Relaxed crystal structures

Pd2Se (Pnma), relaxed in r2SCAN:
{"group": "Pnma", "cell": {"a": 11.373, "b": 3.799, "c": 9.244}, "sites": [["Pd", "4c", 0.0153, 0.25, 0.1319], ["Pd", "4c", 0.1345, 0.25, 0.4057], ["Pd", "4c", 0.174, 0.25, 0.8447], ["Pd", "4c", 0.278, 0.25, 0.1407], ["Se", "4c", 0.018, 0.25, 0.6558], ["Se", "4c", 0.3357, 0.25, 0.5338]]}

Pd2S (Pnma), relaxed in r2SCAN:
{"group": "Pnma", "cell": {"a": 11.602, "b": 3.558, "c": 9.308}, "sites": [["Pd", "4c", 0.0135, 0.25, 0.1186], ["Pd", "4c", 0.1477, 0.25, 0.3712], ["Pd", "4c", 0.1618, 0.25, 0.7948], ["Pd", "4c", 0.2653, 0.25, 0.0964], ["S", "4c", -0.0134, 0.25, 0.6747], ["S", "4c", 0.3297, 0.25, 0.4885]]}

Pt2Te (Pnma), relaxed in r2SCAN:
{"group": "Pnma", "cell": {"a": 10.531, "b": 4.306, "c": 10.632}, "sites": [["Pt", "4c", -0.0813, 0.25, 0.2282], ["Pt", "4c", 0.1268, 0.25, 0.4111], ["Pt", "4c", 0.2538, 0.25, 0.7941], ["Pt", "4c", 0.1742, 0.25, 0.1544], ["Te", "4c", 0.0264, 0.25, 0.6406], ["Te", "4c", 0.3482, 0.25, 0.5114]]}

Pt2Se (Pnma), relaxed in r2SCAN:
{"group": "Pnma", "cell": {"a": 10.909, "b": 3.954, "c": 10.267}, "sites": [["Pt", "4c", -0.0523, 0.25, 0.2224], ["Pt", "4c", 0.1392, 0.25, 0.3988], ["Pt", "4c", 0.2296, 0.25, 0.7727], ["Pt", "4c", 0.1793, 0.25, 0.1298], ["Se", "4c", 0.0411, 0.25, 0.6271], ["Se", "4c", 0.3452, 0.25, 0.4901]]}

Pd2Te (Pnma), relaxed in r2SCAN:
{"group": "Pnma", "cell": {"a": 11.896, "b": 4.031, "c": 9.257}, "sites": [["Pd", "4c", 0.0049, 0.25, 0.1327], ["Pd", "4c", 0.1387, 0.25, 0.3964], ["Pd", "4c", 0.1802, 0.25, 0.861], ["Pd", "4c", 0.2964, 0.25, 0.1505], ["Te", "4c", 0.0223, 0.25, 0.6555], ["Te", "4c", 0.3311, 0.25, 0.5534]]}

PdTe2 (P-3m1), relaxed in r2SCAN:
{"group": "P-3m1", "cell": {"a": 4.07, "c": 5.238}, "sites": [["Pd", "1a", 0, 0, 0], ["Te", "2d", "1/3", "2/3", 0.2613]]}

PdSe2 (P-3m1), relaxed in r2SCAN:
{"group": "P-3m1", "cell": {"a": 3.758, "c": 5.031}, "sites": [["Pd", "1a", 0, 0, 0], ["Se", "2d", "1/3", "2/3", 0.2575]]}

PdS2 (P-3m1), relaxed in r2SCAN:
{"group": "P-3m1", "cell": {"a": 3.529, "c": 5.503}, "sites": [["Pd", "1a", 0, 0, 0], ["S", "2d", "1/3", "2/3", 0.2267]]}
